Relaxed point defects in Mg3Si2Se6 (P-31c)

Each is one defect in a periodic cell, named by the atoms that it adds and removes. Nearby atoms may have rearranged, and its site needn't be the most stable one. Unless it was free, the lattice is the bulk crystal's, which may come from another functional.

One Mg vacancy (Mg17Se36Si12, charge -2), relaxed in r2SCAN+rVV10:
65
Lattice="9.7552 5.6322 0 0 11.2643 0 0 0 13.6162" pbc="T T T"
Mg 3.227 1.94 0.124
Mg 0.001 3.754 0.122
Mg 6.569 7.502 0.121
Mg 9.719 13.092 0.123
Si 3.258 5.591 1.136
Si 9.714 5.66 1.137
Si 6.549 11.298 1.135
Se 5.471 5.592 1.697
Se 2.204 7.547 1.691
Se 5.371 9.403 1.676
Se 2.186 11.209 1.685
Se 5.419 13.198 1.705
Se 8.623 14.995 1.692
Se 2.148 3.747 1.756
Se 8.667 7.534 1.766
Se 8.698 11.248 1.759
Mg 3.259 9.392 3.394
Mg 6.509 15.016 3.409
Se 1.069 5.633 5.041
Se 7.618 9.381 5.043
Se 1.083 1.907 5.052
Se 4.398 3.775 5.119
Se 7.576 5.589 5.114
Se 4.332 7.575 5.114
Se 1.147 9.368 5.104
Se 4.291 11.245 5.099
Se 7.556 13.188 5.129
Si 3.215 5.662 5.67
Si 6.503 11.218 5.667
Si 0.043 11.285 5.669
Mg 3.193 1.875 6.68
Mg 0.004 3.764 6.684
Mg 0.046 7.464 6.684
Mg 6.534 7.574 6.681
Mg 6.504 3.759 6.887
Mg 3.254 9.394 6.887
Si 3.266 5.642 7.958
Si 6.504 11.28 7.956
Si 9.751 16.893 7.958
Se 2.158 3.718 8.49
Se 5.471 5.676 8.522
Se 8.638 7.54 8.506
Se 5.424 9.356 8.54
Se 8.715 11.268 8.508
Se 5.343 13.161 8.51
Se 8.693 14.947 8.505
Se 2.137 7.528 8.553
Se 2.193 11.278 8.557
Mg 3.22 1.901 10.21
Mg 6.529 7.53 10.21
Mg 9.754 13.116 10.211
Se 1.109 1.914 11.929
Se 4.34 3.733 11.863
Se 1.044 5.656 11.919
Se 7.56 5.659 11.872
Se 4.406 7.537 11.913
Se 1.075 9.327 11.899
Se 7.608 9.354 11.911
Se 4.281 11.331 11.913
Se 7.616 13.16 11.877
Si 3.258 5.645 12.463
Si 0.005 11.254 12.465
Si 6.492 11.263 12.463
Mg 3.251 9.392 13.535
Mg 6.504 15.019 13.535

One Si vacancy (Mg18Se36Si11, charge +2), loosely relaxed in r2SCAN+rVV10:
65
Lattice="9.7552 5.6322 0 0 11.2643 0 0 0 13.6162" pbc="T T T"
Mg 0.012 7.464 0.036
Mg 3.309 13.168 0.083
Si 3.22 5.632 1.127
Si 6.479 11.276 1.162
Se 9.659 5.744 1.339
Se 2.052 3.717 1.678
Se 5.445 5.611 1.692
Se 2.153 7.543 1.7
Se 5.315 9.405 1.737
Se 2.265 11.134 1.668
Se 8.703 11.128 1.685
Se 8.608 14.912 1.716
Se 5.451 13.212 1.765
Mg 6.471 3.807 3.5
Mg 3.225 9.332 3.507
Mg 0.094 4 3.576
Se 1.065 1.964 5.049
Se 4.345 3.778 5.1
Se 7.541 5.683 5.069
Se 4.357 7.585 5.137
Se 1.102 9.413 5.104
Se 7.646 9.407 5.065
Se 4.282 11.275 5.071
Se 7.578 13.221 5.102
Se 1.065 5.737 5.166
Si 6.487 11.29 5.642
Si 3.27 5.679 5.717
Si 9.739 5.681 5.656
Mg 3.243 1.902 6.728
Mg 6.516 7.558 6.76
Mg 9.723 13.216 6.777
Mg -0.001 3.808 6.909
Mg 6.473 3.791 6.885
Mg 3.247 9.42 6.907
Si 6.495 11.301 7.943
Si 3.251 5.679 8.01
Si 9.747 5.689 7.956
Se 2.166 3.74 8.532
Se 8.633 7.581 8.548
Se 5.42 9.383 8.531
Se 2.188 11.316 8.538
Se 8.688 11.316 8.537
Se 5.367 13.191 8.509
Se 8.635 15.047 8.529
Se 5.462 5.675 8.561
Se 2.111 7.579 8.555
Mg 9.687 13.21 10.138
Mg 3.263 1.897 10.161
Mg 6.511 7.546 10.164
Se 1.056 5.726 11.793
Se 4.292 7.547 11.807
Se 4.324 3.714 11.872
Se 4.282 11.32 11.911
Se 7.625 13.148 11.92
Se 7.546 9.299 12.009
Se 1.015 9.402 11.961
Se 1.104 1.89 12.051
Se 7.528 5.722 12.059
Si 3.237 5.625 12.438
Si 9.717 5.656 12.538
Si 6.479 11.269 12.482
Mg 0.062 3.971 13.37
Mg 6.454 3.726 13.53
Mg 3.232 9.365 13.483
Mg 6.199 7.571 13.612

One Si vacancy (Mg18Se36Si11, charge -2), relaxed in r2SCAN+rVV10:
65
Lattice="9.7552 5.6322 0 0 11.2643 0 0 0 13.6162" pbc="T T T"
Si 0.001 0.002 0.002
Mg 6.549 7.5 0.115
Mg 3.224 13.112 0.105
Mg 9.732 13.186 0.121
Si 6.502 11.265 1.099
Si 3.258 5.646 1.206
Se 8.795 7.443 1.442
Se 2.051 11.201 1.448
Se 8.661 15.144 1.473
Se 5.378 9.374 1.694
Se 8.698 11.224 1.708
Se 5.419 13.169 1.72
Se 2.163 3.74 1.761
Se 5.451 5.622 1.768
Se 2.148 7.534 1.776
Mg 9.695 9.224 3.24
Mg 3.149 9.531 3.237
Mg 6.674 15.028 3.248
Se 1.057 1.932 5.104
Se 4.416 3.758 5.1
Se 1.052 5.58 5.095
Se 7.556 5.597 5.088
Se 4.294 7.577 5.108
Se 1.154 9.382 5.095
Se 7.644 9.364 5.078
Se 4.291 11.244 5.074
Se 7.583 13.197 5.092
Si 6.501 11.26 5.635
Si 3.252 5.631 5.678
Si 9.754 16.891 5.661
Mg 3.262 1.896 6.725
Mg 0.014 7.492 6.726
Mg 6.483 7.508 6.723
Mg 3.273 9.39 6.894
Mg 9.743 9.407 6.891
Mg 6.494 15.003 6.892
Si 6.506 11.267 7.939
Si 0.003 0.007 7.956
Si 3.256 5.638 7.982
Se 2.174 3.702 8.526
Se 5.465 5.654 8.544
Se 2.114 7.534 8.539
Se 8.603 7.516 8.521
Se 5.463 9.321 8.51
Se 2.201 11.302 8.529
Se 8.706 11.319 8.523
Se 5.341 13.14 8.517
Se 8.699 14.966 8.513
Mg 3.084 1.871 10.369
Mg 6.608 7.37 10.38
Mg 0.062 7.676 10.377
Se 7.609 9.367 11.842
Se 4.338 3.733 11.896
Se 1.058 5.676 11.908
Se 4.378 7.526 11.922
Se 4.307 11.278 11.851
Se 7.595 13.161 11.856
Se 1.096 1.755 12.145
Se 7.707 5.7 12.168
Se 0.961 9.457 12.174
Si 6.5 11.256 12.411
Si 3.253 5.636 12.518
Mg 0.026 3.715 13.496
Mg 6.533 3.79 13.511
Mg 3.207 9.399 13.501

One Si vacancy (Mg18Se36Si11, charge -4), relaxed in r2SCAN+rVV10:
65
Lattice="9.7552 5.6322 0 0 11.2643 0 0 0 13.6162" pbc="T T T"
Mg 6.631 7.46 0.104
Mg 3.169 13.067 0.1
Mg 9.72 13.257 0.09
Si 6.497 11.255 1.059
Si 3.254 5.647 1.215
Se 8.756 7.575 1.565
Se 5.426 9.335 1.63
Se 2.186 11.188 1.566
Se 8.571 15.042 1.563
Se 8.688 11.293 1.661
Se 5.37 13.132 1.673
Se 2.164 3.741 1.778
Se 5.448 5.615 1.782
Se 2.136 7.53 1.795
Mg 9.628 9.313 3.182
Mg 3.251 9.547 3.169
Mg 6.633 14.928 3.186
Se 1.046 1.942 5.087
Se 4.413 3.746 5.082
Se 1.041 5.588 5.077
Se 7.558 5.582 5.068
Se 4.31 7.578 5.087
Se 1.166 9.389 5.076
Se 7.636 9.375 5.088
Se 4.308 11.246 5.083
Se 7.576 13.184 5.1
Si 3.252 5.631 5.625
Si 0 11.259 5.644
Si 6.503 11.259 5.671
Mg 3.238 1.888 6.709
Mg 0.02 7.517 6.707
Mg 6.499 7.489 6.708
Mg 3.256 9.407 6.874
Mg 9.737 9.381 6.875
Mg 6.516 15.011 6.873
Si 0.001 0.005 7.94
Si 3.254 5.637 7.914
Si 6.504 11.267 7.962
Se 2.177 3.713 8.485
Se 5.449 5.651 8.503
Se 2.121 7.522 8.495
Se 8.589 7.508 8.504
Se 5.446 9.319 8.498
Se 2.2 11.315 8.514
Se 8.714 11.31 8.511
Se 5.34 13.152 8.505
Se 8.708 14.956 8.494
Mg 3.127 1.962 10.394
Mg 6.506 7.365 10.408
Mg 0.117 7.584 10.395
Se 7.621 9.371 11.79
Se 4.308 11.281 11.803
Se 7.589 13.16 11.808
Se 4.383 3.766 11.912
Se 1.065 5.613 11.924
Se 1.179 1.854 12.016
Se 7.571 5.714 12.009
Se 4.332 7.56 11.957
Se 1 9.326 12.007
Si 6.502 11.253 12.372
Si 3.256 5.642 12.53
Mg 0.039 3.648 13.494
Mg 6.584 3.837 13.483
Mg 3.122 9.436 13.481
Si 9.753 5.632 13.586

One Si vacancy (Mg18Se36Si11, charge +1, atomic moments summing to 0.6 μB), relaxed in r2SCAN+rVV10:
65
Lattice="9.7552 5.6322 0 0 11.2643 0 0 0 13.6162" pbc="T T T"
Mg 3.309 13.167 0.031
Mg 9.693 13.13 0.098
Si 3.176 5.678 1.142
Si 6.477 11.216 1.136
Se 9.692 5.724 1.453
Se 8.335 14.842 1.63
Se 2.056 3.738 1.677
Se 5.391 5.588 1.689
Se 2.104 7.592 1.734
Se 8.705 11.074 1.654
Se 2.454 11.333 1.688
Se 5.439 9.287 1.752
Se 5.4 13.119 1.756
Mg 6.458 3.754 3.449
Mg 3.263 9.434 3.412
Mg 0.097 3.983 3.542
Se 1.06 1.977 5.063
Se 4.354 3.781 5.102
Se 7.537 5.665 5.06
Se 4.343 7.604 5.115
Se 1.122 9.432 5.071
Se 7.661 9.414 5.086
Se 4.31 11.279 5.1
Se 7.582 13.228 5.12
Se 1.065 5.728 5.16
Si 9.736 5.681 5.64
Si 3.273 5.69 5.701
Si 6.51 11.297 5.671
Mg 3.245 1.911 6.725
Mg 6.515 7.552 6.737
Mg 9.737 13.227 6.765
Mg 6.484 3.79 6.884
Mg 3.257 9.428 6.886
Mg 9.754 9.447 6.913
Si 9.749 5.696 7.94
Si 3.253 5.69 7.997
Si 6.506 11.303 7.966
Se 2.172 3.749 8.524
Se 2.114 7.59 8.546
Se 8.626 7.579 8.531
Se 5.436 9.372 8.525
Se 2.191 11.322 8.521
Se 8.703 11.332 8.547
Se 5.36 13.193 8.517
Se 8.655 15.048 8.524
Se 5.463 5.683 8.551
Mg 3.24 1.885 10.18
Mg 6.519 7.527 10.194
Mg 9.71 13.244 10.186
Se 1.031 5.747 11.81
Se 4.29 7.568 11.829
Se 4.293 3.746 11.861
Se 4.297 11.283 11.852
Se 7.595 13.135 11.882
Se 1.098 1.861 12.038
Se 7.568 9.283 11.967
Se 7.555 5.709 12.053
Se 1.01 9.395 12.051
Si 3.208 5.666 12.453
Si 6.483 11.241 12.451
Si 9.723 5.648 12.71
Mg 0.079 3.924 13.359
Mg 6.401 3.722 13.491
Mg 6.254 7.503 13.598
Mg 3.252 9.424 13.571

One Si vacancy (Mg18Se36Si11, charge -1, atomic moments summing to 0.6 μB), relaxed in r2SCAN+rVV10:
65
Lattice="9.7552 5.6322 0 0 11.2643 0 0 0 13.6162" pbc="T T T"
Si 0.001 0.002 0.002
Mg 3.238 1.869 0.104
Mg 6.538 7.494 0.118
Mg 9.7 13.173 0.127
Si 6.49 11.251 1.113
Si 3.256 5.654 1.209
Se 8.808 7.439 1.444
Se 2.038 11.219 1.447
Se 8.657 15.179 1.485
Se 2.155 3.749 1.742
Se 5.453 5.61 1.745
Se 5.367 9.366 1.709
Se 8.691 11.205 1.709
Se 5.419 13.161 1.723
Se 2.133 7.541 1.751
Mg 9.709 9.236 3.284
Mg 3.145 9.526 3.269
Mg 6.655 15.028 3.293
Se 1.067 1.929 5.102
Se 4.412 3.759 5.094
Se 1.05 5.583 5.089
Se 7.553 5.601 5.086
Se 4.299 7.577 5.1
Se 1.143 9.382 5.09
Se 7.64 9.361 5.079
Se 4.293 11.245 5.073
Se 7.591 13.195 5.089
Si 6.503 11.261 5.636
Si 3.251 5.634 5.673
Si 9.751 5.629 5.656
Mg 3.269 1.898 6.726
Mg 0.013 7.488 6.728
Mg 6.479 7.509 6.727
Mg 3.277 9.39 6.89
Mg 9.744 9.411 6.889
Mg 6.488 15.002 6.891
Si 6.506 11.266 7.944
Si 0.006 0.005 7.959
Si 3.254 5.638 7.981
Se 2.166 3.704 8.528
Se 5.464 5.653 8.545
Se 2.117 7.537 8.538
Se 8.614 7.516 8.526
Se 5.458 9.323 8.517
Se 2.204 11.298 8.531
Se 8.707 11.316 8.528
Se 5.344 13.141 8.523
Se 8.69 14.97 8.514
Mg 3.102 1.872 10.324
Mg 6.612 7.374 10.348
Mg 0.047 7.664 10.333
Se 4.338 3.74 11.894
Se 1.066 5.695 11.908
Se 4.39 7.534 11.908
Se 7.624 9.359 11.866
Se 4.304 11.29 11.873
Se 7.602 13.151 11.875
Se 1.1 1.72 12.132
Se 7.719 5.682 12.17
Se 0.948 9.461 12.173
Si 6.501 11.246 12.408
Si 3.267 5.648 12.504
Mg 0.057 3.727 13.49
Mg 6.519 3.767 13.513
Mg 3.219 9.406 13.498

One Si vacancy (Mg18Se36Si11, charge -3, atomic moments summing to 0.6 μB), relaxed in r2SCAN+rVV10:
65
Lattice="9.7552 5.6322 0 0 11.2643 0 0 0 13.6162" pbc="T T T"
Mg 6.591 7.481 0.103
Mg 3.2 13.091 0.095
Mg 9.725 13.217 0.1
Si 6.501 11.256 1.071
Si 3.254 5.641 1.2
Se 8.781 7.507 1.494
Se 2.115 11.197 1.494
Se 8.615 15.094 1.504
Se 5.399 9.352 1.659
Se 8.694 11.257 1.681
Se 5.394 13.145 1.691
Se 2.157 3.737 1.759
Se 5.448 5.62 1.762
Se 2.145 7.529 1.774
Mg 9.652 9.255 3.199
Mg 3.189 9.551 3.188
Mg 6.662 14.977 3.202
Se 1.05 1.94 5.088
Se 4.414 3.754 5.08
Se 1.048 5.58 5.076
Se 7.555 5.585 5.067
Se 4.301 7.581 5.087
Se 1.16 9.389 5.078
Se 7.636 9.37 5.074
Se 4.3 11.244 5.067
Se 7.583 13.194 5.085
Si 3.252 5.633 5.644
Si 6.502 11.263 5.643
Si 9.752 16.894 5.644
Mg 3.252 1.894 6.708
Mg 0.022 7.501 6.707
Mg 6.489 7.496 6.706
Mg 3.266 9.4 6.875
Mg 9.735 9.397 6.875
Mg 6.503 15.005 6.875
Si 0.003 0.004 7.94
Si 3.252 5.635 7.942
Si 6.503 11.262 7.941
Se 2.172 3.704 8.5
Se 5.454 5.654 8.517
Se 2.119 7.529 8.511
Se 8.596 7.511 8.503
Se 5.454 9.314 8.497
Se 2.201 11.312 8.514
Se 8.707 11.317 8.509
Se 5.342 13.143 8.502
Se 8.705 14.957 8.493
Mg 3.099 1.918 10.377
Mg 6.565 7.355 10.391
Mg 0.099 7.64 10.382
Se 7.609 9.372 11.809
Se 4.308 11.278 11.822
Se 7.597 13.163 11.824
Se 4.359 3.753 11.896
Se 1.061 5.643 11.907
Se 4.359 7.548 11.927
Se 1.141 1.808 12.075
Se 7.638 5.701 12.084
Se 0.973 9.392 12.087
Si 6.502 11.26 12.384
Si 3.255 5.644 12.513
Mg 0.028 3.683 13.485
Mg 6.555 3.808 13.488
Mg 3.164 9.417 13.481
Si 0 0.004 13.59

One Se vacancy (Mg18Se35Si12, charge +2), relaxed in r2SCAN+rVV10:
65
Lattice="9.7552 5.6322 0 0 11.2643 0 0 0 13.6162" pbc="T T T"
Mg 6.38 7.638 0.149
Mg 9.718 13.124 0.07
Si 9.031 5.704 0.826
Si 3.224 5.667 1.115
Si 6.444 11.33 1.168
Se 2.075 3.758 1.669
Se 5.417 5.613 1.703
Se 2.168 7.635 1.67
Se 8.537 7.652 1.741
Se 5.182 9.491 1.674
Se 8.646 11.26 1.756
Se 5.288 13.203 1.764
Se 8.608 15.007 1.777
Mg 0.048 3.829 3.505
Mg 6.445 3.767 3.469
Mg 3.379 9.177 3.588
Se 1.107 1.905 5.078
Se 4.38 3.691 5.116
Se 1.095 5.64 5.104
Se 7.578 5.6 5.102
Se 7.656 9.343 5.085
Se 1.162 9.358 5.064
Se 4.308 11.207 5.07
Se 7.592 13.172 5.082
Se 4.421 7.472 5.169
Si 6.518 11.238 5.641
Si 3.284 5.581 5.712
Si 0.027 11.247 5.654
Mg 0.012 7.498 6.733
Mg 3.265 13.097 6.74
Mg 6.576 7.483 6.78
Mg 0.029 3.741 6.886
Mg 3.28 9.35 6.911
Mg 6.525 14.993 6.889
Si 6.521 11.247 7.939
Si 3.289 5.609 8.003
Si 0.036 11.238 7.955
Se 2.183 3.688 8.53
Se 2.145 7.502 8.542
Se 5.447 9.328 8.519
Se 2.232 11.24 8.539
Se 8.719 11.247 8.515
Se 5.402 13.136 8.519
Se 8.694 14.958 8.528
Se 5.501 5.614 8.569
Se 8.68 7.5 8.568
Mg 3.282 13.13 10.129
Mg 9.737 13.087 10.137
Mg 6.539 7.525 10.157
Se 4.407 3.785 11.78
Se 4.442 7.47 11.835
Se 1.186 1.974 11.907
Se 1.028 5.685 11.891
Se 1.158 9.306 11.882
Se 7.528 9.359 11.935
Se 7.611 13.185 11.915
Se 4.245 11.359 11.965
Se 7.703 5.68 12.143
Si 3.241 5.627 12.431
Si 0.267 11.268 12.425
Si 6.474 11.296 12.489
Mg 3.366 9.239 13.342
Mg 3.367 2.124 13.537
Mg 9.685 9.459 13.543
Mg 6.425 14.95 13.591

One Se vacancy (Mg18Se35Si12, charge -2), relaxed in r2SCAN+rVV10:
65
Lattice="9.7552 5.6322 0 0 11.2643 0 0 0 13.6162" pbc="T T T"
Mg 0.052 7.541 0.131
Mg 6.505 7.524 0.144
Mg 3.245 12.956 0.116
Si 6.534 11.214 1.092
Si 3.208 5.627 1.204
Se 2.139 3.638 1.727
Se 5.427 5.559 1.732
Se 2.197 7.617 1.723
Se 8.593 7.648 1.704
Se 5.404 9.384 1.736
Si 0.167 11.272 1.676
Se 8.738 11.265 1.686
Se 5.4 13.108 1.697
Se 8.528 14.939 1.672
Mg 2.622 10.515 2.661
Mg 9.699 9.366 3.332
Mg 6.515 14.974 3.348
Se 1.187 9.415 4.964
Se 1.056 1.941 5.095
Se 4.399 3.716 5.115
Se 1.074 5.576 5.1
Se 7.544 5.588 5.063
Se 4.334 7.521 5.072
Se 7.63 9.386 5.104
Se 4.272 11.242 5.05
Se 7.58 13.179 5.099
Si 0.001 11.24 5.59
Si 6.468 11.267 5.643
Si 3.291 5.629 5.68
Mg 0.034 7.508 6.661
Mg 6.457 7.473 6.691
Mg 3.259 13.118 6.714
Mg 3.274 9.35 6.757
Mg 9.737 9.393 6.884
Mg 6.505 15 6.878
Si 6.49 11.25 7.941
Si 0.014 11.251 7.891
Si 3.256 5.606 7.974
Se 2.165 3.678 8.528
Se 2.117 7.516 8.499
Se 8.604 7.485 8.485
Se 5.432 9.309 8.494
Se 2.21 11.263 8.487
Se 8.701 11.3 8.5
Se 5.36 13.137 8.531
Se 8.709 14.946 8.463
Se 5.461 5.618 8.559
Mg 6.555 7.429 10.286
Mg 0.027 7.538 10.257
Mg 3.22 13.117 10.259
Se 7.629 9.338 11.836
Se 4.347 11.245 11.828
Se 4.334 3.68 11.922
Se 1.061 5.65 11.905
Se 4.403 7.493 11.933
Se 7.64 13.164 11.865
Se 1.158 1.834 12.02
Se 1.083 9.351 12.005
Se 7.667 5.694 12.099
Si 6.544 11.247 12.41
Si 3.257 5.598 12.519
Si 0.107 11.235 12.902
Mg 6.509 3.763 13.539
Mg 0.001 3.714 13.569
Mg 3.299 9.405 13.559

One Se vacancy (Mg18Se35Si12, charge -4), loosely relaxed in r2SCAN+rVV10:
65
Lattice="9.7552 5.6322 0 0 11.2643 0 0 0 13.6162" pbc="T T T"
Mg 0.077 7.563 0.122
Mg 6.476 7.478 0.185
Si 6.562 11.26 0.554
Se 2.226 8.134 1.534
Se 5.336 9.561 1.507
Si 0.33 11.216 1.492
Se 8.696 11.189 1.528
Se 5.487 13.106 1.513
Se 2.074 3.323 1.66
Se 5.509 5.531 1.717
Si 3.109 5.624 1.747
Se 8.657 7.476 1.712
Se 8.614 14.971 1.671
Mg 2.704 10.191 2.946
Mg 9.695 9.309 3.274
Mg 6.541 14.958 3.315
Se 1.014 5.569 5.036
Se 4.305 7.549 5.02
Se 1.13 9.408 5.037
Se 1.034 1.926 5.119
Se 4.398 3.694 5.054
Se 7.533 5.598 5.075
Se 4.317 11.199 5.232
Se 7.605 9.436 5.268
Se 7.497 13.138 5.257
Si 3.254 5.619 5.517
Si 9.721 5.623 5.662
Si 6.468 11.249 6.248
Mg 6.448 7.51 6.687
Mg 3.251 13.101 6.72
Mg 9.725 13.121 6.677
Mg 3.287 9.354 6.826
Mg 9.69 9.402 6.897
Mg 6.502 14.987 6.886
Si 3.243 5.611 7.828
Si 9.752 16.885 7.944
Se 2.127 7.512 8.419
Se 2.133 3.716 8.451
Se 5.435 5.61 8.456
Se 8.591 7.479 8.523
Se 2.188 11.276 8.515
Se 8.707 14.95 8.49
Se 5.381 9.172 8.617
Se 8.821 11.34 8.584
Se 5.263 13.258 8.609
Si 6.484 11.255 8.93
Mg 3.185 1.962 10.224
Mg 6.523 7.37 10.272
Mg 0.09 7.494 10.252
Si 6.552 11.263 11.654
Se 7.607 9.18 11.835
Se 1.137 9.382 11.835
Se 4.176 11.354 11.811
Se 7.75 13.28 11.803
Se 1.092 1.876 11.893
Se 4.312 3.815 11.948
Se 1.098 5.687 12.04
Se 4.44 7.329 11.993
Se 7.682 5.653 12.062
Si 0.134 11.226 12.724
Si 3.212 5.602 12.949
Mg 3.428 9.307 13.251
Mg 3.358 1.981 13.536
Mg 6.521 3.774 13.524
Mg 0.013 3.678 13.552

One Se vacancy (Mg18Se35Si12, charge -1, atomic moments summing to 0.3 μB), relaxed in r2SCAN+rVV10:
65
Lattice="9.7552 5.6322 0 0 11.2643 0 0 0 13.6162" pbc="T T T"
Mg 0.004 7.518 0.117
Mg 6.544 7.524 0.176
Si 6.482 11.238 1.128
Si 3.241 5.651 1.176
Si 0.295 11.228 1.561
Se 2.138 3.702 1.71
Se 5.449 5.586 1.729
Se 2.172 7.606 1.697
Se 8.702 7.576 1.719
Se 8.688 11.234 1.709
Se 5.363 13.149 1.718
Se 8.586 14.969 1.694
Se 5.308 9.41 1.754
Mg 2.668 10.274 2.85
Mg 9.698 9.358 3.367
Mg 6.531 14.998 3.374
Se 1.163 9.399 4.987
Se 1.061 1.92 5.091
Se 4.398 3.714 5.105
Se 1.064 5.574 5.091
Se 7.544 5.598 5.075
Se 4.318 7.523 5.069
Se 7.617 9.366 5.096
Se 4.255 11.234 5.058
Se 7.573 13.168 5.094
Si 6.464 11.253 5.634
Si 9.748 16.872 5.627
Si 3.282 5.622 5.673
Mg 0.015 7.475 6.682
Mg 6.443 7.473 6.698
Mg 3.253 13.123 6.718
Mg 3.27 9.335 6.783
Mg 9.74 9.387 6.877
Mg 6.501 15.001 6.879
Si 0.007 11.247 7.923
Si 6.478 11.243 7.937
Si 3.256 5.607 7.968
Se 2.162 3.68 8.521
Se 2.109 7.51 8.499
Se 8.611 7.495 8.495
Se 5.424 9.308 8.51
Se 2.206 11.251 8.496
Se 8.687 11.28 8.506
Se 5.36 13.136 8.531
Se 8.699 14.939 8.475
Se 5.46 5.619 8.554
Mg 0.007 7.513 10.229
Mg 3.215 13.111 10.215
Mg 6.571 7.443 10.255
Se 4.376 3.734 11.86
Se 1.054 5.654 11.906
Se 4.43 7.493 11.915
Se 7.587 9.338 11.891
Se 4.295 11.297 11.911
Se 7.623 13.159 11.888
Se 1.171 1.862 12.008
Se 1.083 9.334 11.965
Se 7.689 5.704 12.08
Si 6.51 11.257 12.45
Si 3.257 5.622 12.49
Si 0.127 11.233 12.818
Mg 6.545 3.79 13.547
Mg 3.301 9.312 13.482
Mg 3.327 1.961 13.614
Mg 9.743 9.359 13.569

One Se vacancy (Mg18Se35Si12, charge -3, atomic moments summing to 0.4 μB), loosely relaxed in r2SCAN+rVV10:
65
Lattice="9.7552 5.6322 0 0 11.2643 0 0 0 13.6162" pbc="T T T"
Mg 9.751 13.142 0.101
Mg 6.535 7.514 0.162
Si 6.482 11.255 0.516
Si 3.252 5.625 1.201
Se 5.334 9.488 1.525
Se 8.612 11.217 1.508
Se 5.442 13.123 1.509
Si 0.352 11.22 1.639
Se 2.114 3.697 1.722
Se 2.189 7.609 1.699
Se 8.685 7.584 1.72
Se 8.611 14.957 1.712
Se 5.459 5.564 1.756
Mg 2.931 10.013 2.973
Mg 9.557 9.415 3.364
Mg 6.556 14.874 3.374
Se 7.533 5.589 5.049
Se 4.311 7.541 5.041
Se 1.164 9.407 5.007
Se 1.038 1.956 5.089
Se 4.387 3.707 5.078
Se 1.037 5.6 5.062
Se 4.33 11.196 5.233
Se 7.602 9.446 5.286
Se 7.51 13.135 5.271
Si 3.263 5.624 5.607
Si 9.74 5.63 5.597
Si 6.461 11.259 6.257
Mg 6.469 7.498 6.694
Mg 3.238 13.097 6.714
Mg 9.741 13.145 6.691
Mg 3.296 9.358 6.837
Mg 9.701 9.408 6.909
Mg 6.494 14.979 6.897
Si 3.246 5.611 7.908
Si 0.003 11.255 7.891
Se 2.127 3.71 8.483
Se 5.451 5.607 8.488
Se 2.137 7.528 8.457
Se 8.614 7.479 8.507
Se 2.181 11.263 8.509
Se 8.703 14.972 8.486
Se 5.394 9.174 8.599
Se 8.819 11.352 8.584
Se 5.245 13.248 8.599
Si 6.48 11.26 8.882
Mg 3.155 1.889 10.215
Mg 6.562 7.389 10.245
Mg 0.066 7.552 10.225
Si 6.497 11.252 11.583
Se 4.377 3.763 11.831
Se 7.609 9.198 11.82
Se 4.14 11.325 11.834
Se 7.73 13.258 11.801
Se 1.076 5.665 11.902
Se 4.429 7.456 11.905
Se 1.133 1.882 12.037
Se 1.1 9.353 12.009
Se 7.693 5.674 12.124
Si 3.258 5.615 12.518
Si 0.129 11.241 12.887
Mg 3.32 9.311 13.429
Mg 9.711 9.372 13.547
Mg 6.562 15.014 13.529
Mg 3.336 2.008 13.584

One interstitial Mg atom (Mg19Se36Si12, charge +2), relaxed in r2SCAN+rVV10:
67
Lattice="9.7552 5.6322 0 0 11.2643 0 0 0 13.6162" pbc="T T T"
Mg 6.515 7.479 0.032
Mg 0.015 7.485 0.054
Si 3.307 5.615 1.144
Si 9.746 5.648 1.143
Si 6.502 11.197 1.144
Se 2.15 3.691 1.723
Se 5.498 5.563 1.708
Se 2.176 7.5 1.712
Se 8.668 7.55 1.722
Se 5.379 9.314 1.706
Se 2.232 11.218 1.727
Se 8.703 11.222 1.704
Se 5.418 13.155 1.735
Se 8.672 14.984 1.691
Mg 3.275 9.247 3.397
Mg 9.684 9.414 3.394
Mg 3.277 13.115 3.396
Mg 6.624 15.05 3.394
Se 1.117 1.901 5.073
Se 4.399 3.69 5.059
Se 1.044 5.588 5.071
Se 7.596 5.601 5.086
Se 4.357 7.501 5.096
Se 1.176 9.321 5.081
Se 7.632 9.348 5.084
Se 4.319 11.234 5.055
Se 7.62 13.188 5.082
Si 3.231 5.603 5.647
Si 0.041 11.195 5.649
Si 6.557 11.269 5.644
Mg 6.527 7.476 6.738
Mg 0.025 7.481 6.758
Mg 3.23 9.3 6.923
Mg 9.753 9.421 6.915
Mg 3.276 13.108 6.86
Mg 6.595 14.978 6.919
Si 3.278 5.585 7.948
Si 6.511 11.247 7.945
Si 0.043 11.257 7.949
Se 2.174 3.681 8.523
Se 5.481 5.602 8.499
Se 2.139 7.465 8.533
Se 8.654 7.51 8.493
Se 5.433 9.316 8.48
Se 2.239 11.236 8.536
Se 8.705 11.272 8.535
Se 5.408 13.144 8.532
Se 8.732 14.959 8.52
Mg 0.013 7.484 10.231
Mg 6.515 7.483 10.176
Mg 3.266 13.115 10.205
Se 1.123 1.886 11.88
Se 4.371 3.685 11.872
Se 1.054 5.625 11.92
Se 7.587 5.657 11.876
Se 4.392 7.467 11.883
Se 1.115 9.323 11.91
Se 7.571 9.329 11.869
Se 4.303 11.248 11.876
Se 7.63 13.144 11.923
Si 3.261 5.578 12.461
Si 0.031 11.242 12.458
Si 6.499 11.244 12.459
Mg 6.543 3.794 13.483
Mg 3.306 9.304 13.491
Mg 9.696 9.348 13.489
Mg 3.265 13.114 13.549
